Relaxed point defects in AlN (P63mc)

Each is one defect in a periodic cell, named by the atoms that it adds and removes. Nearby atoms may have rearranged, and its site needn't be the most stable one. Unless it was free, the lattice is the bulk crystal's, which may come from another functional.

Zn in place of one Al atom (Al31N32Zn, charge +1, atomic moments summing to 1.5 μB), loosely relaxed in r2SCAN:
64
Lattice="-1.5534 8.0718 -4.9788 -1.5534 8.0718 4.9788 7.7671 2.6906 -4.9788" pbc="T T T"
N 4.662 9.866 -8.059
Al 6.217 8.97 -7.472
Al 4.626 11.644 -7.46
N 4.657 6.282 -5.573
N 0.089 8.918 -5.588
N 3.129 8.968 -5.572
N 6.214 8.983 -5.573
N 1.558 11.655 -5.57
N 4.66 11.664 -5.561
N 3.107 14.352 -5.569
N 4.668 17.041 -5.571
Al 4.623 4.506 -4.971
Al 3.104 7.178 -4.984
Al 6.178 7.2 -4.971
Al 1.584 9.862 -4.98
Al 4.664 9.87 -4.983
Al 3.104 12.564 -4.984
Al 4.654 15.248 -4.983
N 1.553 4.481 -3.078
N 4.654 4.49 -3.077
N 0.003 7.169 -3.082
N 3.106 7.176 -3.084
N 6.206 7.18 -3.077
N 1.561 9.867 -3.082
N 4.664 9.869 -3.078
N 0.002 12.556 -3.08
N 3.103 12.561 -3.083
N 1.553 15.248 -3.084
N 4.655 15.25 -3.083
N -1.556 9.868 -2.96
Al 3.106 3.584 -2.492
Al 1.558 6.277 -2.5
Al 4.654 6.283 -2.488
Al 0.034 8.95 -2.494
Al 3.112 8.967 -2.5
Al 6.218 8.973 -2.492
Al -1.557 11.698 -2.482
Al 1.555 11.658 -2.493
Al 4.659 11.668 -2.523
Al 0.007 14.352 -2.49
Al 3.102 14.354 -2.494
Al 1.557 17.035 -2.49
N -0.019 3.688 -0.615
N 1.555 6.282 -0.598
N 0.002 8.969 -0.589
N 3.106 8.969 -0.599
N 4.566 11.627 -0.616
N -1.556 11.659 -0.583
N 1.544 11.654 -0.594
N 0.013 14.333 -0.593
Zn 0.043 1.774 -0.021
Al 1.581 4.489 0.011
Al 0 7.172 -0.004
Al 3.114 7.172 0.004
Al 4.672 9.84 0.011
Al -1.551 9.866 -0.003
Al 1.557 9.869 -0.004
Al 0 12.553 -0.004
Al -1.533 15.223 -0.002
N 0.003 7.171 1.895
N -1.544 9.862 1.901
N 1.56 9.866 1.895
Al 0.012 8.962 2.48
Al -1.562 11.658 2.457

Zn in place of one Al atom (Al31N32Zn, atomic moments summing to 0.7 μB), loosely relaxed in r2SCAN:
64
Lattice="-1.5534 8.0718 -4.9788 -1.5534 8.0718 4.9788 7.7671 2.6906 -4.9788" pbc="T T T"
N 4.661 9.858 -8.063
Al 6.216 8.967 -7.471
Al 4.627 11.64 -7.472
N 4.66 6.28 -5.569
N 0.098 8.914 -5.585
N 3.128 8.97 -5.572
N 6.211 8.986 -5.572
N 1.558 11.662 -5.571
N 4.661 11.666 -5.568
N 3.108 14.35 -5.571
N 4.663 17.036 -5.571
Al 3.105 7.177 -4.986
Al 6.206 7.191 -4.983
Al 1.571 9.865 -4.987
Al 4.664 9.871 -4.983
Al 3.105 12.561 -4.983
Al 4.656 15.248 -4.982
N 1.553 4.482 -3.083
N 4.652 4.489 -3.08
N 0.003 7.168 -3.082
N 3.106 7.177 -3.087
N 6.206 7.182 -3.079
N 1.563 9.869 -3.082
N 4.663 9.87 -3.083
N 0.007 12.561 -3.084
N 3.109 12.557 -3.082
N 1.558 15.246 -3.08
N 4.661 15.246 -3.082
N -1.557 9.867 -2.945
Al 0.002 3.588 -2.484
Al 3.104 3.585 -2.493
Al 1.559 6.275 -2.492
Al 4.656 6.282 -2.494
Al 0.034 8.951 -2.497
Al 3.114 8.967 -2.492
Al 6.215 8.975 -2.493
Al -1.553 11.698 -2.493
Al 1.556 11.66 -2.492
Al 4.662 11.66 -2.484
Al 3.11 14.349 -2.489
Al 0.006 14.352 -2.491
Al 1.556 17.036 -2.491
N 0 3.696 -0.6
N 1.565 6.293 -0.595
N -0.002 8.971 -0.592
N 3.101 8.955 -0.595
N 4.567 11.606 -0.6
N -1.557 11.659 -0.589
N 1.538 11.655 -0.594
N 0.01 14.333 -0.593
Zn 0.006 1.792 -0.038
Al 1.562 4.501 -0.007
Al 0.004 7.171 -0.008
Al 3.109 7.176 -0.001
Al -1.554 9.868 0.005
Al 1.559 9.866 -0.008
Al 4.652 9.851 -0.007
Al -0.001 12.552 -0.004
Al 3.09 12.558 -0.004
Al -1.542 15.235 -0.008
N 0.004 7.173 1.893
N -1.549 9.865 1.906
N 1.558 9.866 1.893
Al 0.009 8.965 2.493

Zn in place of one Al atom (Al77N78Zn, charge -1), relaxed in r2SCAN:
156
Lattice="10.874 2.6906 4.9788 6.2137 5.3812 -9.9576 -1.5534 8.0718 9.9576" pbc="T T T"
Al 7.765 6.282 -7.457
N 10.876 6.278 -5.568
N 4.645 6.269 -5.548
N 7.782 6.271 -5.547
Al 4.655 4.482 -4.975
Al 7.768 4.485 -4.975
Al 6.212 7.177 -5.005
Al 9.323 7.175 -4.976
Al 12.431 7.177 -4.983
N 4.662 4.48 -3.076
N 7.769 4.48 -3.076
N 6.215 7.175 -3.09
N 9.327 7.177 -3.076
N 12.428 7.176 -3.081
N 15.532 7.171 -3.074
N 7.771 9.867 -3.075
N 10.872 9.869 -3.079
N 13.976 9.867 -3.073
Al 3.103 3.585 -2.487
Al 6.214 3.586 -2.488
Al 4.663 6.278 -2.498
Al 7.767 6.279 -2.501
Al 10.878 6.277 -2.491
Al 13.983 6.278 -2.494
Al 6.214 8.968 -2.497
Al 9.322 8.97 -2.488
Al 12.429 8.972 -2.492
Al 15.537 8.971 -2.479
N 1.658 0.839 -0.625
N 3.11 3.589 -0.589
N 6.216 3.586 -0.591
N 4.664 6.279 -0.594
N 7.767 6.28 -0.601
N 10.876 6.275 -0.595
N 13.98 6.275 -0.596
N 6.215 8.966 -0.593
N 9.324 8.965 -0.591
N 12.424 8.97 -0.592
N 7.777 11.643 -0.585
N 4.663 11.659 -0.588
N 10.877 11.658 -0.587
N 13.982 11.659 -0.586
Al 3.108 1.786 0.001
Al 4.659 4.482 -0.004
Al 7.768 4.487 -0.006
Al 10.877 4.483 0.007
Al 3.112 7.179 -0.004
Al 6.216 7.173 -0.004
Al 9.323 7.171 -0.006
Al 12.429 7.174 -0.004
Al 4.663 9.872 -0.004
Al 7.77 9.86 -0.001
Al 10.874 9.863 0.002
Al 13.978 9.863 0.005
Al 6.222 12.563 0.001
Al 9.32 12.557 0
N 3.113 1.795 1.908
N 1.556 4.489 1.905
N 4.66 4.488 1.897
N 7.762 4.491 1.884
N 10.875 4.484 1.897
N 3.11 7.177 1.897
N 6.212 7.176 1.897
N 9.313 7.177 1.884
N 12.434 7.178 1.886
N 4.661 9.866 1.898
N 7.764 9.864 1.899
N 10.872 9.862 1.902
N 13.979 9.868 1.904
N 6.215 12.553 1.908
N 9.321 12.556 1.902
N 12.426 12.554 1.901
N 15.531 12.558 1.905
N 0 1.795 2.053
Al 3.103 3.588 2.487
Al 6.216 3.593 2.493
Al 9.317 3.587 2.502
Al 1.556 6.277 2.487
Al 4.66 6.279 2.49
Al 7.77 6.277 2.49
Al 10.874 6.283 2.5
Al 3.108 8.969 2.487
Al 6.212 8.969 2.49
Al 9.317 8.963 2.493
Al 12.429 8.964 2.494
Al 4.659 11.664 2.487
Al 7.764 11.66 2.488
Al 10.872 11.657 2.489
Al 13.981 11.66 2.493
Al 9.322 14.353 2.489
Al 12.434 14.351 2.495
N 9.218 3.53 4.353
N -0.002 3.607 4.41
N 3.1 3.588 4.392
N 6.192 3.59 4.39
N 1.558 6.282 4.387
N 4.657 6.28 4.391
N 7.761 6.28 4.388
N 10.874 6.398 4.351
N 3.108 8.97 4.385
N 6.211 8.97 4.39
N 9.308 8.983 4.39
N 12.439 8.985 4.391
N 4.66 11.661 4.391
N 7.765 11.661 4.39
N 10.872 11.655 4.387
N 13.983 11.663 4.391
N 12.42 14.332 4.392
Al 1.551 4.49 4.983
Al 4.652 4.485 4.978
Al 7.767 4.476 4.977
Zn 10.876 4.487 5.002
Al 3.106 7.18 4.98
Al 6.215 7.173 4.979
Al 9.327 7.176 4.977
Al 12.42 7.178 4.977
Al 1.552 9.866 4.975
Al 4.659 9.868 4.977
Al 7.764 9.87 4.978
Al 10.872 9.859 4.975
Al 9.32 12.556 4.974
Al 12.424 12.551 4.978
Al 13.976 15.253 4.977
N 0.001 7.168 6.867
N 3.106 7.178 6.881
N 6.212 7.176 6.879
N 9.316 7.178 6.883
N 1.56 9.869 6.865
N 4.663 9.865 6.876
N 7.766 9.868 6.877
N 10.874 9.865 6.876
N 9.321 12.555 6.873
N 12.426 12.552 6.877
Al 1.55 6.28 7.475
Al 4.659 6.28 7.471
Al 7.77 6.276 7.468
Al 10.873 6.276 7.479
Al 0.005 8.966 7.482
Al 3.105 8.974 7.474
Al 6.214 8.969 7.469
Al 9.32 8.965 7.464
Al 7.77 11.659 7.47
Al 10.873 11.656 7.466
N 3.13 8.971 9.372
N 6.22 8.968 9.366
N 9.322 8.971 9.362
N 7.768 11.66 9.365
N 10.875 11.658 9.362
Al 6.217 7.175 9.959
Al 9.32 7.181 9.963
Al 4.67 9.866 9.962
Al 7.772 9.866 9.956
Al 10.875 9.864 9.955
N 7.769 9.86 11.845
N 4.667 9.869 11.862
Al 9.321 8.974 12.45
